Relaxed structures: amorphous Hf50Lu50 oxide

A learned potential made each cell by melting and quenching, and DFT then relaxed it at 0 K.

A cell of the glass, with its volume free (Hf18Lu18O63), relaxed in r2SCAN+rVV10:
99
Lattice="10.956 0 0 0 10.956 0 0 0 10.956" pbc="T T T"
O 8.372 4.296 0.343
O 0.301 10.305 0.331
O 8.962 1.672 0.485
Lu 2.443 10.592 0.508
O 1.032 1.874 0.583
Lu 7.308 0.061 0.786
O 0.423 5.448 1.025
O 4.895 2.897 1.18
O 6.673 6.632 1.338
O 10.629 7.968 1.35
O 6.215 9.267 1.259
Lu 9.322 6.165 1.476
Hf 10.496 0.794 1.61
Hf 2.714 2.699 1.565
Hf 5.219 5.04 1.624
O 3.082 9.105 1.835
Lu 2.06 7.161 2.054
O 3.369 0.935 2.236
Lu 8.206 3.032 2.157
O 9.053 10.413 2.183
O 4.082 6.521 2.313
O 6.928 1.261 2.533
O 3.65 4.053 2.777
Lu 5.492 8.047 2.857
O 6.426 4.112 2.959
O 0.698 0.107 3.134
O 8.999 4.73 3.204
O 9.697 1.809 3.289
Lu 5.137 2.128 3.336
O 1.524 2.808 3.31
Lu 10.449 9.087 3.289
O 9.466 7.217 3.702
Lu 2.789 10.267 3.691
O 1.448 8.413 3.814
O 1.403 5.736 3.9
Lu 8.007 0.345 4.175
O 6.815 9.302 4.155
O 6.426 6.512 4.49
O 4.598 0.399 4.594
Hf 2.72 4.158 4.558
Hf 10.414 5.488 4.551
Hf 0.388 1.805 4.682
O 4.074 8.618 4.654
Hf 7.373 4.652 4.752
O 7.371 2.613 4.95
O 9.229 9.658 5.03
O 4.322 3.03 5.134
O 10.298 3.581 5.257
O 3.772 5.714 5.251
Hf 8.037 7.898 5.274
O 1.846 0.369 5.45
Lu 2.339 7.343 5.48
O 8.729 5.875 5.716
Hf 5.396 9.83 5.722
O 1.7 2.997 5.971
O 6.967 0.182 6.235
O 10.444 0.729 6.375
Lu 3.459 1.546 6.37
O 0.438 5.96 6.37
Hf 5.284 6.372 6.378
O 6.275 8.124 6.486
O 6.344 4.665 6.561
O 1.266 8.75 6.701
Lu 6.69 2.402 7.063
O 8.753 8.269 7.127
O 4.128 10.464 7.103
Hf 1.024 10.648 7.246
Lu 10.839 3.96 7.325
Lu 8.816 10.49 7.293
O 3.699 7.109 7.39
Lu 10.673 7.586 7.559
O 4.754 2.141 8.094
O 2.093 1.119 8.164
O 8.269 1.409 8.229
O 10.575 9.762 8.538
O 9.134 4.534 8.637
O 1.479 4.322 8.691
O 10.714 2.383 9.029
Lu 4.531 0.032 9.1
O 6.911 3.41 9.082
O 6.194 6.801 9.217
Lu 4.009 7.821 9.317
O 0.283 7.187 9.548
Hf 1.679 2.468 9.612
Hf 8.838 2.66 9.633
O 5.632 9.26 9.574
Hf 7.456 5.312 9.717
O 2.93 9.651 9.663
Hf 5.126 2.833 10.116
O 6.135 1.145 10.338
Hf 1.396 5.601 10.299
O 8.376 9.575 10.404
O 3.386 1.48 10.453
O 8.66 6.975 10.466
Hf 10.231 8.772 10.48
O 5.559 4.787 10.605
Hf 6.905 8.156 10.67
O 2.665 3.914 10.834
O 2.811 6.809 10.812

A cell of the glass, with its volume free (Hf18Lu18O63), relaxed in r2SCAN+rVV10:
99
Lattice="11.1274 0 0 0 11.1274 0 0 0 11.1274" pbc="T T T"
O 10.396 8.143 0.249
Lu 8.363 1.282 0.361
O 1.719 1.46 0.4
Hf 0.601 10.93 0.418
O 1.705 9.132 0.577
O 1.964 6.372 0.827
O 3.959 10.981 0.768
O 7.534 5.072 0.897
Hf 8.597 9.18 0.997
O 6.419 2.075 1.102
O 7.291 10.693 1.233
O 10.159 5.682 1.265
O 9.317 2.847 1.512
O 9.973 10.589 1.539
O 1.762 3.888 1.566
Hf 0.451 7.263 1.723
O 7.176 7.911 1.72
Hf 5.524 0.492 2.007
O 5.364 4.175 1.958
Lu 3.564 5.253 1.987
Hf 8.326 6.268 2.261
Lu 2.996 9.572 2.27
O 1.325 11.067 2.439
Lu 2.159 1.962 2.494
Lu 10.88 4.04 2.595
O 3.982 7.428 2.62
O 9.665 7.957 2.716
Lu 7.188 3.285 2.768
O 5.119 9.881 2.954
O 4.059 1.455 3.172
O 1.304 8.426 3.237
O 0.523 5.942 3.414
Hf 5.828 8.077 3.433
O 6.678 1.28 3.579
Lu 10.796 10.075 3.562
O 8.853 4.744 3.671
O 6.816 6.262 3.693
O 2.982 4.995 3.998
O 0.823 2.762 4.11
O 9.506 0.523 4.398
Lu 2.765 7.055 4.463
O 7.293 8.85 4.639
O 6.31 3.65 4.749
Lu 7.525 10.933 4.854
Lu 10.7 6.965 4.966
Lu 5.015 1.978 5.137
O 4.578 8.062 5.132
Hf 7.441 5.14 5.317
O 0.952 10.796 5.326
O 10.033 8.963 5.393
Lu 10.957 1.443 5.58
Lu 1.928 4.113 5.634
O 5.523 11.118 5.847
O 1.352 7.925 6.025
O 9.075 6.243 6.14
O 3.456 2.9 6.247
O 3.295 6.059 6.409
O 0.439 5.622 6.588
O 6.521 6.397 6.593
Lu 7.977 8.24 6.587
O 8.214 3.802 6.718
Hf 0.285 9.547 6.741
O 0.171 3.096 6.951
Hf 4.867 7.385 6.96
O 7.915 10.567 6.981
O 5.8 1.976 7.422
Hf 9.928 4.629 7.451
O 10.637 0.265 7.551
O 6.058 8.879 7.619
Hf 1.867 6.642 7.798
Hf 5.897 10.969 7.77
O 9.694 8.806 7.901
Lu 4.084 3.442 8.258
Hf 7.326 2.879 8.413
O 3.541 7.642 8.493
O 0.968 8.561 8.513
O 2.467 4.865 8.575
Hf 9.055 10.697 8.717
O 9.446 3.133 8.763
O 2.446 2.215 8.905
O 6.031 4.318 8.934
Lu 0.327 1.996 8.97
O 9.412 5.907 9.047
O 4.212 10.683 8.974
O 7.454 0.744 9.132
Hf 10.348 7.646 9.471
O 0.814 6.401 9.619
Lu 2.722 9.14 9.748
O 1.554 10.903 9.702
O 4.831 2.25 10.134
O 8.595 9.262 10.105
O 10.135 0.587 10.24
Hf 3.322 0.988 10.204
O 0.248 3.692 10.346
O 7.646 3.051 10.399
Hf 1.851 4.83 10.586
Lu 9.332 4.347 10.77
O 3.881 4.636 10.912
Hf 5.782 3.801 11.114

A cell of the glass, with its volume free (Hf18Lu18O63), relaxed in r2SCAN+rVV10:
99
Lattice="11.0213 0 0 0 11.0213 0 0 0 11.0213" pbc="T T T"
O 5.63 4.92 0.138
O 3.38 6.551 0.086
O 6.882 1.911 0.218
O 0.807 0.154 0.32
Hf 4.016 8.482 0.523
Hf 5.299 0.787 0.791
Lu 1.615 2.147 0.863
Lu 6.892 6.52 0.884
Lu 8.784 1.279 1.032
O 10.515 2.59 1.033
Lu 9.821 4.549 1.111
Lu 3.826 4.756 1.404
O 2.255 8.683 1.401
O 0.509 5.68 1.463
Hf 9.01 9.203 1.462
O 4.711 10.09 1.667
O 10.722 8.403 1.873
O 5.146 7.482 2.049
Hf 0.986 10.078 2.099
O 7.445 10.586 2.118
O 7.97 4.946 2.236
O 5.152 2.045 2.38
O 2.655 3.241 2.354
O 10.014 10.858 2.441
O 7.771 7.956 2.506
O 2.196 0.633 2.743
O 8.152 2.161 2.932
O 5.397 4.891 2.929
O 2.934 6.016 2.947
Lu 1.039 7.013 3.108
Lu 6.009 9.194 3.176
Hf 6.728 3.459 3.459
Hf 3.486 1.982 3.629
Lu 8.21 6.36 3.906
Hf 4.596 6.491 3.856
O 1.272 9.122 3.9
Lu 8.493 0.308 4.014
O 10.316 6.131 4.093
O 3.968 8.396 4.599
O 5.331 2.605 4.815
O 6.322 7.472 4.837
O 3.978 0.318 4.92
O 7.44 4.566 4.942
O 6.626 10.381 4.889
Hf 2.648 9.85 5.096
O 2.416 2.857 5.152
O 9.266 9.725 5.279
O 1.548 6.41 5.366
O 4.161 5.628 5.635
Hf 5.774 0.954 5.795
O 7.777 1.512 5.751
O 8.689 6.914 5.913
O 1.111 10.998 5.879
Hf 2.411 4.69 5.985
Hf 10.675 6.273 6.08
Lu 7.6 8.717 6.357
O 0.357 4.305 6.542
Lu 4.477 7.564 6.696
Hf 10.515 10.146 6.74
Lu 1.475 1.82 6.91
Lu 7.517 5.305 6.929
O 0.224 8.193 6.903
O 3.043 9.309 7.043
O 10.282 1.31 7.261
O 5.736 9.228 7.6
Hf 8.179 1.359 7.713
O 2.576 3.766 7.725
O 5.889 6.327 7.736
O 6.134 0.922 7.766
O 9.581 5.566 7.802
O 3.347 1.059 7.936
O 8.619 10.361 7.872
O 7.988 3.429 8.002
O 2.951 6.789 8.209
O 8.247 7.768 8.331
Lu 10.296 3.583 8.431
Hf 1.704 8.403 8.449
Hf 4.425 10.457 8.549
O 0.55 10.156 8.568
O 5.054 3.691 8.967
O 0.996 2.07 9.22
Hf 3.371 2.737 9.231
Lu 4.689 5.932 9.422
Hf 9.43 6.67 9.506
O 9.167 1.85 9.616
O 0.337 7.44 9.612
Lu 7.342 9.219 9.585
Hf 10.749 0.495 9.729
O 3.207 9.252 9.69
Lu 6.921 3.59 10.001
O 10.654 4.838 10.073
O 5.647 10.567 10.13
O 5.735 7.738 10.389
O 8.232 5.286 10.5
Lu 1.408 5.855 10.637
O 2.564 3.948 10.689
O 9.103 10.451 10.784
O 3.679 1.467 10.868
O 8.486 7.877 10.97

A cell of the glass, with its volume free (Hf18Lu18O63), relaxed in r2SCAN+rVV10:
99
Lattice="10.9449 0 0 0 10.9449 0 0 0 10.9449" pbc="T T T"
O 7.454 6.607 0.156
O 5.898 0.907 0.285
Hf 0.443 1.619 0.406
O 2.226 2.529 0.355
O 10.046 5.627 0.49
O 9.718 2.722 0.589
O 5.064 7.99 0.75
O 1.949 8.09 0.683
O 7.49 3.607 0.789
Hf 7.728 1.639 0.989
Hf 5.56 9.91 1.076
Lu 9.691 9.894 1.052
O 1.923 5.385 1.467
O 7.44 9.102 1.457
O 3.794 0.023 1.558
Hf 0.512 6.903 1.615
O 4.222 2.724 1.686
Hf 9.116 4.407 1.927
O 4.628 5.825 1.917
O 0.388 0.223 2.055
Lu 5.881 4.079 2.112
Hf 6.644 7.236 2.109
O 8.82 0.507 2.297
O 0.596 2.734 2.423
Hf 2.36 3.562 2.359
O 7.528 5.472 2.549
O 6.562 1.963 2.701
O 10.512 8.412 2.662
Lu 1.681 9.736 3.019
O 10.37 5.67 3.088
O 5.817 10.4 3.118
Hf 4.627 1.212 3.194
O 2.063 7.642 3.286
O 9.137 3.147 3.484
Hf 3.663 6.57 3.565
O 5.309 7.794 3.644
O 7.887 7.765 3.64
Hf 10.355 1.311 3.682
O 2.648 4.862 3.943
O 3.09 2.364 3.963
Lu 7.9 9.975 3.956
O 3.24 10.68 4.142
O 5.709 3.962 4.176
Hf 9.726 7.214 4.429
O 0.543 10.643 4.684
Lu 7.285 2.521 4.823
O 8.784 0.805 4.877
Lu 10.447 4.323 5.14
O 5.415 1.232 5.219
O 0.329 2.345 5.198
O 9.553 8.958 5.315
Lu 4.908 9.953 5.293
Lu 3.991 4.06 5.392
O 4.501 6.221 5.491
Lu 6.605 7.212 5.488
Lu 2.126 1.063 5.611
O 8.465 6.002 5.592
O 0.205 6.388 5.595
O 6.866 9.316 5.67
O 8.814 3.339 6.12
Hf 10.63 9.928 6.681
O 3.149 2.65 6.78
O 6.045 3.405 6.816
O 3.716 0.076 6.94
O 4.611 8.509 6.908
O 0.798 0.52 7.235
O 2.738 5.342 7.203
Hf 4.953 1.842 7.354
Lu 10.13 2.073 7.431
O 0.266 4.081 7.404
Lu 7.81 4.673 7.428
Lu 0.7 6.261 7.633
O 6.316 6.457 7.624
Hf 4.206 6.61 7.592
O 9.151 10.888 7.67
O 0.45 8.527 7.927
O 6.032 0.282 8.041
Hf 4.288 9.843 8.466
Lu 2.227 3.6 8.575
O 9.533 5.916 8.578
O 8.69 3.203 8.74
Hf 7.665 10.394 8.9
O 3.276 8.058 9.009
O 8.073 8.442 9.099
O 4.193 2.439 9.183
O 0.502 2.398 9.392
O 4.595 5.83 9.466
O 1.475 5.413 9.624
Lu 10.263 4.132 9.741
Lu 6.1 7.385 9.743
Lu 1.389 9.216 9.837
O 5.814 9.536 9.816
O 3.119 10.757 9.854
Hf 9.121 7.062 10.104
O 0.147 10.766 10.53
O 8.362 0.19 10.568
Hf 3.902 1.451 10.901
Lu 3.184 6.44 10.94
O 10.523 8.14 10.918

A cell of the glass, with its volume free (Hf18Lu18O63), relaxed in r2SCAN+rVV10:
99
Lattice="10.9808 0 0 0 10.9808 0 0 0 10.9808" pbc="T T T"
O 8.654 1.78 0.061
Lu 5.069 1.856 0.209
O 2.641 8.581 0.294
O 1.135 1.45 0.702
O 3.873 3.723 0.669
Hf 10.054 8.996 0.853
O 6.478 3.338 1.022
Hf 2.041 10.345 1.059
Lu 2.106 6.58 1.174
O 8.1 8.022 1.276
Hf 7.045 9.829 1.324
O 10.952 7.26 1.366
O 9.01 3.87 1.54
O 3.449 0.984 1.61
Hf 2.284 2.794 1.568
O 6.264 0.69 1.698
O 8.878 10.541 1.691
O 1.264 4.538 1.786
Hf 5.447 4.996 1.774
Lu 9.145 5.89 1.863
Hf 8.136 2.158 1.977
O 4.148 6.605 2.055
O 0.466 9.825 2.2
O 3.036 9.398 2.73
O 7.062 5.78 2.795
O 5.91 9.164 2.828
Lu 4.582 10.904 3.076
O 9.659 1.737 3.286
O 2.173 2.805 3.539
O 4.724 4.139 3.526
O 2.061 6.552 3.521
O 10.336 5.769 3.656
Hf 3.795 7.718 3.68
O 9.296 8.611 3.68
Lu 10.03 10.667 3.733
O 7.359 2.918 3.795
Hf 1.06 4.675 3.828
Lu 7.297 7.795 3.846
Lu 0.309 7.879 3.883
O 4.956 1.387 4.531
O 5.268 6.8 4.693
Lu 6.555 4.738 4.819
Hf 3.808 2.958 4.915
O 0.872 9.906 4.883
O 8.406 0.237 5.143
Hf 8.841 2.423 5.082
O 10.723 3.625 5.066
O 4.283 9.894 5.065
O 7.97 6.637 5.526
O 2.255 4.371 5.59
O 0.337 6.944 5.738
O 2.893 7.92 5.745
O 6.754 8.865 5.669
Lu 6.18 10.972 5.79
O 8.185 4.051 6.022
Lu 9.756 5.495 6.013
Hf 2.465 9.884 5.978
O 5.157 3.688 6.245
O 2.524 1.701 6.295
O 10.265 1.64 6.526
Hf 0.857 2.913 6.734
Lu 5.054 7.686 6.694
O 7.424 1.713 6.846
Lu 1.942 6.196 6.82
Hf 8.14 8.045 7.022
O 9.72 9.388 7.052
Hf 8.897 0.29 7.263
O 4.827 0.735 7.402
O 0.452 4.76 7.522
O 7.225 10.158 7.781
Hf 5.904 2.631 7.861
O 9.275 6.581 7.86
O 1.799 10.279 7.872
O 3.863 6.353 7.969
O 4.312 9.169 8.049
O 6.638 7.474 8.178
Hf 2.956 1.148 8.364
O 1.022 7.607 8.51
O 1.253 2.147 8.605
Hf 10.93 9.373 8.738
O 9.991 0.244 8.884
O 4.025 2.833 8.904
O 6.428 4.14 8.974
Hf 5.605 10.437 8.998
Lu 10.579 5.797 9.316
Lu 2.963 7.963 9.306
O 6.297 1.314 9.507
O 10.034 3.727 9.558
Lu 4.316 4.919 9.591
O 9.475 8.508 9.904
O 3.805 0.206 9.983
Lu 10.616 1.804 10.176
O 2.462 5.944 10.201
Lu 7.303 7.265 10.209
Lu 8.075 3.81 10.401
O 6.298 9.316 10.544
O 0.521 9.971 10.628
O 8.816 5.845 10.657
O 5.727 5.95 10.927

A cell of the glass, with its volume free (Hf18Lu18O63), relaxed in r2SCAN+rVV10:
99
Lattice="10.9728 0 0 0 10.9728 0 0 0 10.9728" pbc="T T T"
Lu 2.654 7.228 0.047
O 0.891 1.042 0.23
O 9.725 4.544 0.185
Hf 6.129 2.378 0.274
O 4.705 7.963 0.45
Lu 4.013 10.016 0.387
Hf 7.78 5.271 0.515
Hf 2.732 1.748 0.604
Lu 8.822 8.618 0.852
O 5.795 4.178 1.323
Hf 0.83 10.125 1.282
Hf 0.255 4.449 1.449
O 4.841 1.358 1.496
O 1.936 5.769 1.485
O 7.472 1.663 1.558
Lu 3.607 4.487 1.819
O 2.631 0.14 1.886
O 7.444 7.01 1.913
O 2.328 8.623 2.02
O 2.053 3.007 2.166
Hf 5.64 7.817 2.219
O 5.189 9.836 2.166
O 7.841 9.883 2.315
O 10.513 8.771 2.354
O 10.53 2.943 2.489
O 8.044 4.487 2.533
Hf 6.464 0.358 2.747
O 10.521 5.864 2.673
O 4.704 6.132 2.673
O 10.935 0.272 2.872
Lu 1.14 7.295 3.221
Hf 6.17 4.272 3.354
Lu 8.785 2.593 3.587
Lu 3.426 10.025 3.629
Hf 0.935 1.935 3.682
Hf 9.454 9.991 3.718
O 6.525 2.406 3.992
O 4.222 4.068 3.988
Lu 8.762 6.122 3.952
O 4.908 8.178 4.201
O 8.107 0.496 4.331
O 2.448 6.259 4.506
O 5.422 10.795 4.55
O 6.477 5.739 4.649
O 8.82 8.251 4.554
O 1.936 8.963 4.734
O 2.265 0.802 4.802
Hf 4.386 6.221 4.84
O 10.375 2.044 5.04
O 1.302 3.607 4.953
O 8.996 4.266 5.028
O 10.563 10.216 5.454
O 10.741 6.316 5.646
Hf 6.444 1.182 5.719
Lu 3.242 3.177 5.775
Hf 10.696 4.191 6.055
Hf 1.639 10.288 6.245
O 4.855 2.012 6.35
Lu 5.273 9.066 6.268
Lu 9.89 8.32 6.42
O 3.726 5.016 6.629
Lu 1.927 6.672 6.572
O 4.042 7.382 6.581
Lu 9.731 0.884 6.752
O 7.843 1.982 6.867
O 3.505 10.265 7.004
O 1.029 8.554 7.191
O 6.158 10.791 7.332
O 8.751 10.003 7.429
O 6.519 7.703 7.53
O 10.171 3.092 7.707
O 1.065 5.025 7.734
O 0.585 0.272 7.89
O 2.735 2.563 7.946
O 6.068 4.018 7.967
Lu 5.199 5.942 8.109
Lu 4.305 0.972 8.173
O 8.585 5.341 8.225
Hf 7.867 3.473 8.328
O 9.757 7.642 8.426
Hf 7.591 10.812 8.853
Hf 2.536 4.189 9.048
Hf 7.824 7.342 9.002
O 8.975 1.248 9.147
Lu 0.417 8.988 9.231
Lu 10.462 5.594 9.327
Lu 0.045 1.801 9.398
O 3.477 5.927 9.405
O 6.106 1.1 9.651
O 0.879 7.026 9.946
O 6.557 6.128 9.99
O 7.567 9.18 10.024
O 3.452 0.639 10.082
O 7.515 3.552 10.33
O 1.005 3.758 10.263
O 2.086 9.335 10.585
O 8.943 6.801 10.723
O 3.69 3.394 10.764
O 10.328 9.809 10.879
